Relaxed structures: Fm-3m Al(100) on I-4 Cu2ZnSnSe4(100)

8 cells of Al(100) on 1 of Cu2ZnSnSe4(100), with [011] along [010]; the film is strained by +0.9% and +0.7% in the plane and −0.8% along its normal. The learned potential PET-MAD placed the film on the substrate, for up to three pairs of terminations. DFT then relaxed up to 6 Å on each side of the interface, with the rest of the substrate held and the rest of the film rigid, and the same atoms of each slab alone.

The strained slab of Fm-3m Al(100) alone (Al48), relaxed in r2SCAN+rVV10:
48
Lattice="5.6784 0 0 0 11.3305 0 0 0 24" pbc="T T F"
Al 0.032 0.417 6.855
Al 2.871 0.417 6.855
Al 0.032 3.25 6.855
Al 2.871 3.25 6.855
Al 0.032 6.082 6.855
Al 2.871 6.082 6.855
Al 0.032 8.915 6.855
Al 2.871 8.915 6.855
Al 1.452 1.834 8.877
Al 4.291 1.834 8.877
Al 1.452 4.666 8.877
Al 4.291 4.666 8.877
Al 1.452 7.499 8.877
Al 4.291 7.499 8.877
Al 1.452 10.332 8.877
Al 4.291 10.332 8.877
Al 0.033 0.417 10.944
Al 2.872 0.417 10.944
Al 0.033 3.25 10.944
Al 2.872 3.25 10.944
Al 0.033 6.083 10.944
Al 2.872 6.083 10.944
Al 0.033 8.915 10.944
Al 2.872 8.915 10.944
Al 1.453 1.834 13.004
Al 4.292 1.834 13.004
Al 1.453 4.667 13.004
Al 4.292 4.667 13.004
Al 1.453 7.499 13.004
Al 4.292 7.499 13.004
Al 1.453 10.332 13.004
Al 4.292 10.332 13.004
Al 0.031 0.416 15.005
Al 2.871 0.416 15.005
Al 0.031 3.249 15.005
Al 2.871 3.249 15.005
Al 0.031 6.081 15.005
Al 2.871 6.081 15.005
Al 0.031 8.914 15.005
Al 2.871 8.914 15.005
Al 1.451 1.831 17.021
Al 4.29 1.831 17.021
Al 1.451 4.663 17.021
Al 4.29 4.663 17.021
Al 1.451 7.496 17.021
Al 4.29 7.496 17.021
Al 1.451 10.328 17.021
Al 4.29 10.328 17.021

The interface (Al48Cu16Se32Sn8Zn8), relaxed in r2SCAN+rVV10:
112
Lattice="5.6784 0 0 0 11.3305 0 0 0 48" pbc="T T F"
Se 1.311 4.441 6.843
Se 4.395 1.289 6.921
Sn 0.035 2.936 8.306
Cu 2.566 5.009 8.633
Zn 3.072 0.709 8.691
Cu 0.001 8.505 9.543
Se 1.52 6.89 9.839
Se 4.139 10.083 9.884
Se 4.228 4.235 10.043
Se 1.338 1.431 10.075
Cu 2.819 2.809 11.376
Zn 5.675 5.664 11.384
Sn 2.82 8.485 11.418
Cu 5.63 11.252 11.377
Se 4.205 1.359 12.725
Se 1.518 4.307 12.77
Se 4.312 7.024 12.921
Se 1.321 9.972 12.877
Zn 2.839 0 14.243
Sn 0 2.833 14.243
Cu 2.839 5.665 14.243
Cu 0 8.498 14.243
Se 1.366 7.024 15.564
Se 4.357 9.972 15.609
Se 4.161 4.307 15.716
Se 1.473 1.359 15.76
Cu 0 0 17.082
Cu 2.839 2.833 17.082
Zn 0 5.665 17.082
Sn 2.839 8.498 17.082
Se 4.205 1.359 18.404
Se 1.518 4.307 18.448
Se 4.312 7.024 18.6
Se 1.321 9.972 18.555
Zn 2.839 0 19.921
Sn 0 2.833 19.921
Cu 2.839 5.665 19.921
Cu 0 8.498 19.921
Se 1.366 7.024 21.243
Se 4.357 9.972 21.288
Se 1.473 1.359 21.439
Se 4.161 4.307 21.394
Cu 0 0 22.76
Cu 2.839 2.833 22.76
Zn 0 5.665 22.76
Sn 2.839 8.498 22.76
Se 4.205 1.359 24.082
Se 1.518 4.307 24.127
Se 1.264 9.915 24.233
Se 4.257 6.942 24.268
Zn 2.864 11.288 25.499
Sn 5.638 2.853 25.639
Cu 5.667 8.34 25.593
Cu 2.876 5.599 25.731
Se 4.171 9.774 26.855
Se 1.727 1.533 26.996
Se 1.337 6.97 27.002
Se 4.185 4.274 27.331
Cu 0.198 11.172 27.514
Sn 1.886 9.274 28.311
Zn 0.479 5.288 28.582
Cu 2.736 3.664 29.378
Se 3.916 7.158 29.407
Se 5.203 1.148 29.487
Al 5.336 8.395 30.864
Al 1.434 2.031 30.999
Al 1.37 4.878 31.001
Al 4.223 5.17 31.033
Al 4.09 2.492 31.136
Al 2.105 7.626 31.097
Al 1.653 10.461 31.206
Al 4.404 10.824 31.157
Al 0.135 3.579 33.042
Al 0.163 6.465 32.998
Al 0.203 0.778 33.146
Al 3.025 0.781 33.104
Al 3.094 9.188 33.135
Al 2.932 3.641 33.219
Al 3.039 6.386 33.205
Al 0.243 9.279 33.274
Al 1.595 2.205 35.175
Al 4.445 2.185 35.169
Al 4.48 4.999 35.178
Al 1.593 5.052 35.161
Al 4.468 7.814 35.194
Al 1.629 7.865 35.19
Al 1.652 10.715 35.19
Al 4.458 10.683 35.184
Al 0.201 0.771 37.2
Al 3.04 0.771 37.2
Al 0.201 3.603 37.2
Al 3.04 3.603 37.2
Al 0.201 6.436 37.2
Al 3.04 6.436 37.2
Al 0.201 9.268 37.2
Al 3.04 9.268 37.2
Al 1.619 2.185 39.2
Al 4.458 2.185 39.2
Al 1.619 5.018 39.2
Al 4.458 5.018 39.2
Al 1.619 7.851 39.2
Al 4.458 7.851 39.2
Al 1.619 10.683 39.2
Al 4.458 10.683 39.2
Al 0.199 0.767 41.217
Al 3.038 0.767 41.217
Al 0.199 3.6 41.217
Al 3.038 3.6 41.217
Al 0.199 6.432 41.217
Al 3.038 6.432 41.217
Al 0.199 9.265 41.217
Al 3.038 9.265 41.217
